Relaxed crystal structures

AgCoF3 (Pnma), relaxed in r2SCAN+U:
{"group": "Pnma", "cell": {"a": 5.631, "b": 7.882, "c": 5.666}, "sites": [["Ag", "4c", 0.0308, 0.25, 0.9913], ["Co", "4b", 0, 0, 0.5], ["F", "4c", 0.4789, 0.25, 0.0916], ["F", "8d", 0.2782, 0.0483, 0.7216]]}
